Relaxed crystal structures

AuZn2GaPo4 (I-4), relaxed in r2SCAN+rVV10:
{"group": "I-4", "cell": {"a": 6.346, "c": 12.707}, "sites": [["Au", "2a", 0, 0, 0], ["Zn", "2b", 0, 0, 0.5], ["Ga", "2c", 0, 0.5, 0.25], ["Zn", "2d", 0, 0.5, 0.75], ["Po", "8g", 0.2552, 0.2549, 0.1255]]}

AuZn2AlPo4 (I-4), relaxed in r2SCAN+rVV10:
{"group": "I-4", "cell": {"a": 6.35, "c": 12.712}, "sites": [["Au", "2a", 0, 0, 0], ["Zn", "2b", 0, 0, 0.5], ["Al", "2c", 0, 0.5, 0.25], ["Zn", "2d", 0, 0.5, 0.75], ["Po", "8g", 0.2554, 0.2556, 0.126]]}

CuZn2GaSe4 (P-42c), relaxed in r2SCAN+rVV10:
{"group": "P-42c", "cell": {"a": 5.594, "c": 11.225}, "sites": [["Cu", "2b", 0.5, 0, 0.25], ["Zn", "2d", 0, 0.5, 0.25], ["Ga", "2e", 0, 0, 0], ["Zn", "2f", 0.5, 0.5, 0], ["Se", "8n", 0.2524, 0.2454, 0.1265]]}

Zn2AuGaTe4 (P-42c), relaxed in r2SCAN+rVV10:
{"group": "P-42c", "cell": {"a": 6.125, "c": 12.31}, "sites": [["Ga", "2b", 0.5, 0, 0.25], ["Zn", "2d", 0, 0.5, 0.25], ["Au", "2e", 0, 0, 0], ["Zn", "2f", 0.5, 0.5, 0], ["Te", "8n", 0.254, 0.2528, 0.1264]]}

CuZn2GaSe4 (Pmn21), relaxed in r2SCAN+rVV10:
{"group": "Pmn2_1", "cell": {"a": 7.915, "b": 6.823, "c": 6.514}, "sites": [["Zn", "4b", 0.2492, 0.3318, 0], ["Cu", "2a", 0, 0.1617, 0.5021], ["Ga", "2a", 0, 0.8289, -0.0016], ["Se", "4b", 0.2471, 0.33, 0.376], ["Se", "2a", 0, 0.1607, 0.8697], ["Se", "2a", 0, 0.8332, 0.3698]]}

CuZn2GaSe4 (P2221), relaxed in r2SCAN+rVV10:
{"group": "P222_1", "cell": {"a": 11.156, "b": 5.627, "c": 5.596}, "sites": [["Cu", "2a", 0.1223, 0, 0], ["Ga", "2b", 0.877, 0.5, 0], ["Zn", "2b", 0.3727, 0.5, 0], ["Zn", "2a", 0.6271, 0, 0], ["Se", "2c", 0, 0.2449, 0.25], ["Se", "2d", 0.5, 0.2482, 0.25], ["Se", "4e", 0.2452, 0.7534, 0.2487]]}

CuZn2AlSe4 (P-42c), relaxed in r2SCAN+rVV10:
{"group": "P-42c", "cell": {"a": 5.589, "c": 11.204}, "sites": [["Cu", "2b", 0.5, 0, 0.25], ["Zn", "2d", 0, 0.5, 0.25], ["Al", "2e", 0, 0, 0], ["Zn", "2f", 0.5, 0.5, 0], ["Se", "8n", 0.2502, 0.2441, 0.1254]]}
